Relaxed structures: Pca21 Bi2MoO6(110) on F-43m GaAs(100)

1 cell of Bi2MoO6(110) on 6 of GaAs(100), with [001] along [001]; the film is strained by +3.2% and −0.8% in the plane and +0.2% along its normal. The learned potential PET-MAD placed the film on the substrate, for up to three pairs of terminations. DFT then relaxed up to 6 Å on each side of the interface, with the rest of the substrate held and the rest of the film rigid, and the same atoms of each slab alone.

The interface (48 As, 32 Bi, 48 Ga, 16 Mo and 96 O atoms), relaxed in r2SCAN+rVV10:
240
Lattice="3.9949 3.9949 0 -11.9848 11.9848 0 0 0 56" pbc="T T F"
Ga 0.001 -0.001 6.698
Ga -3.994 3.994 6.698
Ga -7.989 7.989 6.698
As -0.006 2.286 6.793
As -0.003 5.702 6.793
As -4.001 6.281 6.793
As -3.998 9.697 6.793
As -7.996 10.276 6.793
As -7.993 13.692 6.793
Ga 1.994 1.995 8.3
Ga -2.001 5.99 8.3
Ga 1.993 5.991 8.299
Ga -5.996 9.985 8.3
Ga -2.002 9.986 8.299
Ga -5.997 13.981 8.299
As -2 3.992 9.748
As 1.999 3.991 9.747
As -5.995 7.987 9.748
As -1.996 7.986 9.747
As -9.99 11.982 9.748
As -5.991 11.981 9.747
Ga 0 0 11.155
Ga -3.995 3.995 11.155
Ga 0 3.995 11.155
Ga -7.99 7.99 11.155
Ga -3.995 7.99 11.155
Ga -7.99 11.985 11.155
As 0 1.998 12.568
As -3.995 5.992 12.568
As 0 5.992 12.568
As -7.99 9.987 12.568
As -3.995 9.987 12.568
As -7.99 13.982 12.568
Ga -1.997 1.998 13.98
Ga 1.997 1.997 13.98
Ga -5.992 5.992 13.98
Ga -1.997 5.992 13.98
Ga -9.987 9.987 13.98
Ga -5.992 9.987 13.98
As -1.997 3.995 15.393
As 1.997 3.995 15.393
As -5.992 7.99 15.393
As -1.997 7.99 15.393
As -9.987 11.985 15.393
As -5.992 11.985 15.393
Ga 0 0 16.805
Ga -3.995 3.995 16.805
Ga 0 3.995 16.805
Ga -7.99 7.99 16.805
Ga -3.995 7.99 16.805
Ga -7.99 11.985 16.805
As 0 1.998 18.218
As -3.995 5.992 18.218
As 0 5.992 18.218
As -7.99 9.987 18.218
As -3.995 9.987 18.218
As -7.99 13.982 18.218
Ga -1.997 1.998 19.63
Ga 1.998 1.998 19.63
Ga -5.992 5.992 19.63
Ga -1.997 5.992 19.63
Ga -9.987 9.987 19.63
Ga -5.992 9.987 19.63
As -1.997 3.995 21.043
As 1.997 3.995 21.043
As -5.992 7.99 21.043
As -1.997 7.99 21.043
As -9.987 11.985 21.043
As -5.992 11.985 21.043
Ga -3.997 4.015 22.443
Ga -0.012 3.956 22.431
Ga -4.001 8.052 22.455
Ga -7.982 11.954 22.466
Ga -3.991 11.977 22.487
Ga -7.979 15.943 22.464
As -4.085 6.039 23.821
As -0.023 5.969 23.801
As 0.021 1.975 23.868
As -7.906 9.975 23.895
As -3.97 9.996 23.942
As -7.97 13.945 23.886
Ga -2.066 6.101 25.123
Ga 1.97 5.794 25.198
Ga 2.019 2.064 25.32
Ga -5.928 13.907 25.265
Ga -5.968 6.128 25.414
Ga -5.939 9.946 25.434
As -2.252 3.988 26.342
As -2.169 7.985 26.705
As -10.109 11.946 26.684
As 2.225 3.986 26.841
As -5.608 12 26.779
As -6.132 8.002 26.985
Ga -0.088 4.098 27.283
Ga -7.841 11.825 27.491
Ga -4.114 8.125 28.42
Bi -0.085 8.054 28.43
O -0.206 5.788 28.487
O -7.647 10.045 28.64
O -0.745 3.32 29.031
Bi -10.463 10.721 29.263
O -5.048 9.913 29.488
O -7.499 12.386 29.514
O -4.543 6.734 29.731
O -2.729 8.663 29.708
Mo -6.591 10.726 29.891
O -10.519 12.807 29.942
O -8.457 14.918 30.003
Mo -0.453 4.767 30.055
Bi -2.706 10.678 30.436
Bi -0.59 0.979 30.849
O -1.963 4.915 30.937
O 0.175 6.646 30.894
O 0.891 4.094 30.978
O -5.337 12.068 31.098
O -7.18 9.993 31.378
Bi -9.043 13.301 31.41
Bi -3.251 7.222 31.508
O -9.72 10.775 31.535
O -4.178 4.963 32.311
O -3.166 9.49 32.288
O 0.952 1.544 32.45
Mo -3.241 3.412 32.418
O -5.247 7.509 32.358
Mo -9.18 9.275 32.422
O -1.542 2.769 32.525
O 2.937 3.57 32.56
Bi 0.682 3.525 33.345
O -7.816 8.583 33.429
O -6.609 12.898 33.373
Bi -5.501 9.44 33.489
O -0.096 6.444 33.615
Bi -1.805 9.717 33.977
O -8.721 11.005 33.966
O -2.53 7.416 34.121
O -2.341 4.633 34.156
Bi -11.738 11.825 34.299
O -8.684 13.645 34.815
O 0.261 2.122 34.994
O -3.757 10.018 35.022
O 2.22 4.154 35.124
Mo -1.852 6.02 35.124
O -5.777 8.055 35.137
Mo -7.844 12.023 35.104
O -6.266 11.077 35.245
Bi -8.027 8.034 35.845
O -0.372 5.3 35.974
Bi -2.066 2.137 36.076
O -0.909 7.875 36.095
O -6.483 13.484 36.254
O -2.993 5.972 36.473
Bi 1.652 2.398 36.654
O -8.56 11.581 36.661
O -11.14 12.114 36.781
Bi -4.434 8.416 36.894
O -5.369 6.189 37.504
O -0.322 2.697 37.619
Mo -4.435 4.607 37.641
Mo -10.431 10.622 37.614
O -4.384 10.666 37.605
O 1.648 4.726 37.728
O -6.423 8.699 37.734
O -2.806 3.762 37.899
Bi -0.617 4.696 38.453
O -9.059 9.885 38.609
O -7.825 14.085 38.557
Bi -6.722 10.709 38.685
O -1.406 7.678 38.789
O -9.982 12.242 39.178
O -3.799 8.63 39.326
Bi -2.991 10.959 39.263
O -3.562 5.833 39.382
Bi -1.02 1.081 39.478
O 2.07 2.89 40.013
O -0.969 3.353 40.192
O -4.987 11.248 40.22
O 0.99 5.384 40.322
Mo -3.083 7.251 40.321
O -7.008 9.285 40.334
Mo -9.074 13.254 40.301
O -7.497 12.308 40.442
Bi -9.258 9.264 41.043
O -1.602 6.53 41.172
Bi -3.296 3.368 41.273
O -2.139 9.105 41.292
O -7.714 14.714 41.451
O -4.223 7.203 41.67
Bi 0.422 3.629 41.852
O -9.791 12.811 41.859
O -0.385 1.36 41.979
Bi -5.665 9.646 42.092
O -6.6 7.419 42.702
O -1.552 3.928 42.817
Mo -5.665 5.838 42.839
Mo -11.661 11.853 42.811
O -5.614 11.897 42.803
O 0.418 5.956 42.926
O -7.654 9.93 42.931
O -4.036 4.992 43.096
Bi -1.848 5.927 43.651
O 2.93 3.331 43.755
O -10.29 11.116 43.807
Bi -7.921 11.874 43.885
O -2.589 8.966 44.063
O 0.718 1.561 44.353
O -5.046 9.896 44.371
O -4.692 7.128 44.542
Bi -4.24 12.158 44.489
Bi -2.229 2.366 44.676
Mo 1.752 2.468 45.444
O 0.966 4.11 45.383
O -2.188 4.572 45.41
O -8.69 13.491 45.428
O -0.215 6.599 45.55
Mo -4.455 8.589 45.502
O -8.237 10.513 45.602
O -6.205 12.357 45.584
Bi -6.631 14.453 46.319
O -3.666 10.501 46.371
Bi -4.482 4.603 46.575
O -5.809 8.559 46.579
O -3.083 7.952 46.668
O 3.204 3.694 46.776
O 1.218 1.796 47.063
Bi -0.828 5.026 47.153
O -1.573 2.487 47.262
Bi -7.163 11.058 47.381
O -7.473 13.186 47.893
Mo 2.862 4.931 48.046
O -2.874 5.245 47.953
Mo -3.076 10.957 48.025
O -0.966 7.138 48.077
O -9.291 11.284 48.104
O -5.309 6.494 48.263
O -7.64 8.537 48.49
Bi -3.098 7.247 48.683
O 1.427 4.329 48.801
Bi -9.517 13.257 48.755
O -3.915 9.809 49.023
O 0.135 0.897 49.287

The strained slab of Pca21 Bi2MoO6(110) alone (32 Bi, 16 Mo and 96 O atoms), relaxed in r2SCAN+rVV10:
144
Lattice="3.9949 3.9949 0 -11.9848 11.9848 0 0 0 34.56" pbc="T T F"
O -0.823 5.817 6.958
O -7.891 9.719 7.233
O -1.396 3.109 7.431
Bi -0.452 8.116 7.477
Bi -10.445 10.518 7.555
O -5.154 9.948 7.767
O -7.151 12.303 7.978
O -2.412 8.344 8.148
Mo -0.77 4.532 8.188
Mo -6.723 10.54 8.226
O -10.535 12.639 8.165
O -8.449 14.733 8.285
O -4.496 6.144 8.371
O 0.785 4.075 8.942
Bi -2.634 10.474 8.878
Bi -0.672 0.807 9.098
O 0.106 6.88 9.193
O -1.986 4.88 9.478
O -9.726 10.527 9.575
O -5.125 11.791 9.689
Bi -9.103 13.153 9.68
Bi -3.231 7 9.929
O -7.177 9.953 9.884
O -3.182 9.404 10.645
O 0.893 1.433 10.682
O -5.331 7.435 10.661
Mo -9.096 9.168 10.742
O -1.575 2.607 10.847
Mo -3.217 3.409 10.811
O 2.865 3.425 10.82
O -4.153 4.961 10.86
Bi 0.611 3.398 11.572
O -6.564 12.924 11.702
Bi -5.539 9.402 11.759
O -0.126 6.368 11.9
O -7.789 8.592 11.887
O -8.742 11.044 12.21
Bi -1.836 9.729 12.371
O -2.278 4.527 12.487
O -2.565 7.347 12.453
Bi -7.811 15.713 12.598
O -8.701 13.598 13.125
O 0.244 2.075 13.304
O -3.774 9.971 13.332
O 2.203 4.107 13.434
Mo -1.869 5.973 13.434
O -5.794 8.008 13.447
Mo -7.861 11.976 13.414
O -6.283 11.03 13.555
Bi -4.049 11.982 14.155
O -0.389 5.253 14.284
Bi -2.083 2.09 14.386
O -0.926 7.828 14.405
O -6.5 13.437 14.564
O -3.01 5.925 14.783
Bi 1.635 2.351 14.964
O -8.577 11.534 14.972
O -11.157 12.067 15.091
Bi -4.451 8.369 15.204
O -5.386 6.142 15.814
O -0.339 2.651 15.929
Mo -10.448 10.575 15.924
O -4.401 10.62 15.915
Mo -4.452 4.561 15.951
O 1.631 4.679 16.038
O -6.44 8.652 16.044
O -2.823 3.715 16.209
Bi -0.635 4.649 16.763
O -9.076 9.838 16.919
O -7.842 14.038 16.867
Bi -6.739 10.662 16.995
O -1.423 7.631 17.099
O -9.999 12.195 17.488
O -3.816 8.584 17.636
Bi -3.008 10.912 17.573
O -3.579 5.786 17.692
Bi 2.958 5.029 17.788
O 2.053 2.843 18.323
O -0.986 3.306 18.502
O -5.005 11.201 18.53
O 0.973 5.337 18.632
Mo -3.1 7.204 18.631
O -7.025 9.238 18.644
Mo -9.091 13.207 18.611
O -7.514 12.261 18.752
Bi -5.28 13.212 19.353
O -1.619 6.483 19.482
Bi -3.313 3.321 19.584
O -2.156 9.058 19.602
O -7.731 14.667 19.761
O -4.24 7.156 19.98
Bi 0.405 3.582 20.162
O -9.808 12.764 20.169
O -0.402 1.313 20.289
Bi -5.682 9.6 20.402
O -6.617 7.372 21.012
O -1.569 3.881 21.127
Mo -5.683 5.791 21.149
Mo -11.678 11.806 21.121
O -5.631 11.85 21.113
O 0.401 5.91 21.236
O -7.671 9.883 21.241
O -4.053 4.946 21.406
Bi -1.865 5.88 21.96
O 2.913 3.284 22.065
O -10.307 11.069 22.117
Bi -7.938 11.827 22.195
O -2.607 8.919 22.373
O 0.701 1.514 22.663
O -5.063 9.849 22.681
Bi -4.257 12.111 22.799
O -4.709 7.081 22.852
Bi -2.246 2.319 22.986
O 0.949 4.063 23.693
O -2.205 4.525 23.72
O -8.707 13.444 23.738
Mo 1.735 2.421 23.754
Mo -4.472 8.542 23.812
O -0.233 6.552 23.86
O -8.254 10.466 23.913
O -6.222 12.31 23.894
Bi -6.648 14.406 24.629
O -3.684 10.454 24.681
Bi -4.5 4.556 24.886
O -5.827 8.512 24.889
O -3.1 7.905 24.978
O 3.187 3.647 25.086
O 1.201 1.749 25.373
Bi -0.846 4.979 25.463
O -1.59 2.44 25.572
Bi -7.18 11.011 25.691
O -7.49 13.139 26.203
O -2.891 5.198 26.263
Mo -3.094 10.91 26.335
Mo 2.845 4.884 26.356
O -0.983 7.092 26.387
O -9.309 11.237 26.415
O -5.326 6.447 26.573
O -7.657 8.49 26.8
Bi -3.115 7.2 26.993
O 1.41 4.282 27.111
Bi -9.535 13.21 27.065
O -3.932 9.762 27.333
O 0.118 0.85 27.597

The interface (48 As, 32 Bi, 48 Ga, 16 Mo and 96 O atoms), relaxed in r2SCAN+rVV10:
240
Lattice="3.9949 3.9949 0 -11.9848 11.9848 0 0 0 56" pbc="T T F"
Ga 0.001 -0.001 6.58
Ga -3.994 3.994 6.58
Ga -7.989 7.989 6.58
As -0.006 2.286 6.674
As -0.003 5.702 6.674
As -4.001 6.281 6.674
As -3.998 9.697 6.674
As -7.996 10.276 6.674
As -7.993 13.692 6.674
Ga 1.994 1.995 8.182
Ga -2.001 5.99 8.182
Ga 1.993 5.991 8.181
Ga -5.996 9.985 8.182
Ga -2.002 9.986 8.181
Ga -5.997 13.981 8.181
As -2 3.992 9.629
As 1.999 3.991 9.628
As -5.995 7.987 9.629
As -1.996 7.986 9.628
As -9.99 11.982 9.629
As -5.991 11.981 9.628
Ga 0 0 11.037
Ga -3.995 3.995 11.037
Ga 0 3.995 11.037
Ga -7.99 7.99 11.037
Ga -3.995 7.99 11.037
Ga -7.99 11.985 11.037
As 0 1.998 12.449
As -3.995 5.992 12.449
As 0 5.992 12.449
As -7.99 9.987 12.449
As -3.995 9.987 12.449
As -7.99 13.982 12.449
Ga -1.997 1.998 13.862
Ga 1.997 1.997 13.862
Ga -5.992 5.992 13.862
Ga -1.997 5.992 13.862
Ga -9.987 9.987 13.862
Ga -5.992 9.987 13.862
As -1.997 3.995 15.274
As 1.997 3.995 15.274
As -5.992 7.99 15.274
As -1.997 7.99 15.274
As -9.987 11.985 15.274
As -5.992 11.985 15.274
Ga 0 0 16.687
Ga -3.995 3.995 16.687
Ga 0 3.995 16.687
Ga -7.99 7.99 16.687
Ga -3.995 7.99 16.687
Ga -7.99 11.985 16.687
As 0 1.998 18.099
As -3.995 5.992 18.099
As 0 5.992 18.099
As -7.99 9.987 18.099
As -3.995 9.987 18.099
As -7.99 13.982 18.099
Ga -1.997 1.998 19.511
Ga 1.998 1.998 19.511
Ga -5.992 5.992 19.511
Ga -1.997 5.992 19.511
Ga -9.987 9.987 19.511
Ga -5.992 9.987 19.511
As -1.997 3.995 20.924
As 1.997 3.995 20.924
As -5.992 7.99 20.924
As -1.997 7.99 20.924
As -9.987 11.985 20.924
As -5.992 11.985 20.924
Ga 0.011 3.995 22.326
Ga -7.996 8.008 22.347
Ga -4.004 8.026 22.297
Ga 0.006 7.972 22.325
Ga -7.991 11.977 22.363
Ga -7.986 15.947 22.362
As 0.015 2.007 23.738
As -3.952 6.019 23.655
As -4.093 9.989 23.715
As 0.034 5.978 23.761
As -8.035 9.986 23.801
As -7.921 13.954 23.814
Ga -5.995 6.048 24.944
Ga -1.996 5.925 25.125
Ga -9.97 13.942 25.132
Ga -1.946 2.123 25.186
Ga -6.075 10.052 25.264
Ga -5.962 13.836 25.362
As 2.163 3.994 26.494
As -6.376 7.86 26.489
As -1.814 8.07 26.451
As -2.342 4.073 26.676
As -9.873 11.999 26.658
Ga -4.129 8.243 26.872
As -5.775 11.899 26.891
Ga -0.082 4.105 27.328
Ga -7.856 12.195 28.142
O -4.18 9.332 28.494
O -0.293 2.447 28.551
Bi -7.832 15.796 28.602
Bi -1.596 9.467 28.989
O -6.975 9.071 29.123
O 0.297 4.915 29.176
O -7.316 13.687 29.284
O 2.108 2.378 29.654
O -8.706 11.447 29.692
O -3.553 5.441 29.844
Mo -5.427 9.344 29.832
Mo 0.597 3.266 29.889
O -1.444 7.536 29.85
Bi 0.65 7.33 30.513
Bi -9.175 9.347 30.57
O -5.183 7.836 30.775
O -5.742 10.832 30.751
O -3.278 9.879 30.932
O -0.42 2.8 31.261
O -11.323 12.263 31.272
Bi -8.841 12.864 31.28
O 1.85 4.424 31.36
Bi -2.907 6.777 31.467
O -7.426 8.464 32.111
O -2.532 4.702 32.268
Mo -6.582 6.794 32.296
O -0.536 6.766 32.265
O -8.73 10.83 32.282
O -6.694 12.841 32.305
Mo -0.708 0.788 32.364
O -5.027 5.841 32.36
Bi -6.7 10.549 33.132
O 1.155 1.638 33.387
O -1.419 2.135 33.418
Bi -0.566 4.453 33.367
O 3.262 3.478 33.559
O -5.301 8.104 33.596
O -3.411 10.138 33.714
Bi -0.265 8.179 33.923
O -2.581 7.504 34.044
Bi -6.327 14.099 34.144
O -8.513 13.162 34.779
Mo 1.89 2.111 34.916
O -0.02 6.225 34.894
Mo -4.08 8.1 34.888
O -8.03 10.152 34.88
O -1.986 4.2 35.003
O -6.003 12.108 35.008
O 1.045 3.74 35.173
Bi 1.979 5.929 35.728
O -4.612 6.712 35.832
O -4.817 9.472 35.884
Bi -3.993 11.809 35.96
O 0.966 1.145 36.064
O -2.46 8.549 36.453
Bi -7.738 11.546 36.538
O -10.066 10.737 36.601
O -8.869 14.97 36.657
Bi -1.636 5.526 36.753
O -3.822 4.622 37.288
O 0.636 5.577 37.467
O -7.449 9.549 37.495
O -1.328 3.541 37.597
Mo -5.443 5.462 37.576
Mo -11.446 11.453 37.596
O -5.417 11.524 37.609
O -6.389 7.039 37.717
Bi -5.437 9.273 38.318
O -0.182 0.949 38.446
Bi 0.651 3.25 38.548
O -9.592 12.397 38.567
O -3.983 6.823 38.726
O -7.499 14.308 38.945
Bi 0.912 6.968 39.127
O -1.891 8.74 39.134
O -1.357 6.161 39.253
Bi -5.055 12.867 39.366
O -7.282 11.932 39.977
O 1.211 4.994 40.091
Mo -2.849 6.87 40.086
O -6.8 8.922 40.078
Mo -8.864 12.866 40.113
O -0.756 2.969 40.201
O -4.772 10.878 40.206
O 2.275 2.51 40.371
Bi 3.21 4.698 40.925
O -3.381 5.481 41.029
O -3.586 8.241 41.081
Bi -2.762 10.579 41.158
O -9.788 11.9 41.262
O -1.229 7.319 41.651
Bi -6.507 10.315 41.736
O -8.836 9.507 41.798
O -7.638 13.739 41.855
Bi -0.406 4.295 41.951
O -2.591 3.391 42.485
O 1.866 4.347 42.664
O -6.218 8.318 42.692
O -0.098 2.311 42.794
Mo -4.213 4.232 42.774
Mo -10.216 10.223 42.794
O -4.186 10.293 42.806
O -5.159 5.809 42.914
Bi -4.207 8.043 43.515
O -8.266 11.126 43.649
O -10.936 11.704 43.644
Bi 1.881 2.019 43.746
O -2.766 5.583 44.147
O -6.222 13.065 44.128
O -0.108 4.883 44.23
Bi 2.129 5.718 44.344
O -0.689 7.493 44.316
Bi -3.812 11.651 44.595
Mo -7.687 11.62 45.246
Mo -1.433 5.516 45.316
O -5.565 7.733 45.309
O 2.378 3.725 45.393
O -3.542 9.657 45.434
O -6.036 10.855 45.422
O -8.504 13.242 45.429
O 0.466 1.703 45.453
O -1.748 4.061 46.197
Bi -7.47 15.399 46.179
O -8.704 10.626 46.26
O 0.493 5.9 46.424
Bi -1.483 9.391 46.456
O -2.018 6.805 46.601
Bi -5.058 9.07 47.009
Bi 1.076 2.942 47.148
O -7.782 8.218 47.137
O -6.824 12.846 47.381
O -4.84 7.016 47.813
O -10.453 12.832 47.81
Mo 0.874 6.824 47.947
O -2.945 8.897 47.95
O -8.801 14.899 47.877
O -3.658 4.599 48.012
Mo -5.085 12.931 48.124
O -1.495 2.503 48.433
Bi -2.857 6.777 48.564
Bi -8.596 12.904 48.764
O -8.737 10.511 48.887
O -0.186 6.07 49.091
O -5.277 11.857 49.431

The strained slab of Pca21 Bi2MoO6(110) alone (32 Bi, 16 Mo and 96 O atoms), relaxed in r2SCAN+rVV10:
144
Lattice="3.9949 3.9949 0 -11.9848 11.9848 0 0 0 34.56" pbc="T T F"
O -4.293 9.414 6.8
O -0.307 2.138 6.942
O -7.021 8.828 7.136
Bi -7.559 15.435 7.427
Bi -1.8 9.582 7.542
O 0.071 4.841 7.612
O 2.229 2.712 7.947
Mo -5.567 9.207 7.978
O -9.443 11.374 8.039
Mo 0.464 3.21 8.062
O -1.579 7.564 8.098
O -3.726 5.421 8.242
O -7.336 13.459 8.174
Bi 0.536 7.29 8.805
O -5.24 7.649 8.918
O -5.932 10.647 8.99
Bi -5.27 13.239 8.977
O -3.207 9.788 9.26
O -11.534 12.275 9.395
O -0.387 2.796 9.615
Bi -8.942 12.809 9.552
O 1.71 4.575 9.81
Bi -2.979 6.752 9.805
O -7.395 8.366 10.498
O -2.551 4.669 10.577
O -0.576 6.774 10.563
O -8.667 10.794 10.566
Mo -0.82 0.875 10.686
O -4.997 5.834 10.749
Mo -6.566 6.755 10.685
O -6.628 12.761 10.717
Bi -6.677 10.544 11.428
Bi -0.59 4.422 11.63
O 1.158 1.581 11.71
O -1.441 2.204 11.778
O 3.231 3.53 11.848
O -5.298 8.06 11.901
O -3.425 10.066 12.056
Bi -0.23 8.142 12.275
O -2.593 7.471 12.388
Bi -6.319 14.073 12.506
O -8.52 13.135 13.107
Mo 1.883 2.084 13.243
O -0.027 6.198 13.222
Mo -4.087 8.073 13.216
O -8.038 10.125 13.208
O -1.993 4.173 13.331
O -6.01 12.081 13.336
O 1.038 3.713 13.501
Bi 1.972 5.902 14.056
O -4.619 6.684 14.16
O -4.824 9.445 14.212
Bi -4 11.782 14.288
O 0.959 1.118 14.392
O -2.467 8.522 14.781
O -10.074 10.71 14.929
Bi -7.745 11.518 14.866
O -8.876 14.942 14.985
Bi -1.644 5.499 15.081
O -3.829 4.595 15.615
O 0.629 5.55 15.794
O -7.456 9.522 15.822
O -1.335 3.514 15.924
Mo -1.455 9.43 15.904
O -5.424 11.496 15.937
Mo -7.458 15.421 15.924
O -6.396 7.012 16.045
Bi -5.445 9.246 16.645
O -0.189 0.922 16.774
Bi 0.643 3.223 16.876
O -9.599 12.37 16.895
O -3.99 6.796 17.054
O -7.507 14.281 17.273
Bi 0.904 6.941 17.454
O -1.898 8.713 17.462
O -1.365 6.134 17.581
Bi -5.063 12.839 17.694
O -7.29 11.905 18.305
O 1.204 4.967 18.419
Mo -2.856 6.843 18.414
O -6.807 8.895 18.405
Mo -8.871 12.839 18.441
O -0.763 2.942 18.529
O -4.78 10.85 18.534
O 2.268 2.483 18.699
Bi 3.202 4.671 19.253
O -3.388 5.454 19.357
O -3.593 8.214 19.409
Bi -2.769 10.552 19.485
O -9.796 11.873 19.59
O -1.237 7.292 19.978
O -8.843 9.48 20.126
Bi -6.514 10.288 20.063
O -7.646 13.712 20.182
Bi -0.413 4.268 20.278
O -2.598 3.364 20.813
O 1.859 4.32 20.992
O -6.226 8.291 21.02
O -0.105 2.284 21.122
Mo -0.225 8.2 21.102
O -4.193 10.266 21.134
Mo -6.228 14.191 21.122
O -5.166 5.782 21.242
Bi -4.214 8.016 21.843
O -8.274 11.099 21.977
O -10.943 11.677 21.972
Bi 1.874 1.992 22.074
O -2.774 5.556 22.474
O -6.23 13.038 22.456
O -0.115 4.856 22.558
O -0.696 7.466 22.644
Bi 2.121 5.691 22.671
Bi -3.82 11.624 22.923
Mo -1.44 5.489 23.644
O -5.572 7.706 23.637
Mo -7.694 11.593 23.574
O 2.371 3.698 23.721
O -6.043 10.828 23.749
O 0.459 1.676 23.781
O -3.549 9.63 23.762
O -8.512 13.215 23.756
O -1.755 4.034 24.524
Bi -7.477 15.372 24.507
O -8.711 10.599 24.588
O 0.486 5.873 24.752
Bi -1.491 9.364 24.784
O -2.025 6.778 24.929
Bi -5.065 9.043 25.337
Bi 1.069 2.914 25.476
O -7.789 8.191 25.465
O -6.831 12.819 25.709
O -4.847 6.989 26.141
O -10.461 12.805 26.138
O -8.808 14.871 26.205
O -3.665 4.572 26.339
Mo 0.866 6.797 26.275
O -2.952 8.87 26.277
Mo -5.092 12.904 26.452
O -1.502 2.476 26.761
Bi -2.864 6.75 26.892
Bi -8.603 12.877 27.091
O -8.744 10.484 27.215
O -0.193 6.043 27.419
O -5.285 11.83 27.758
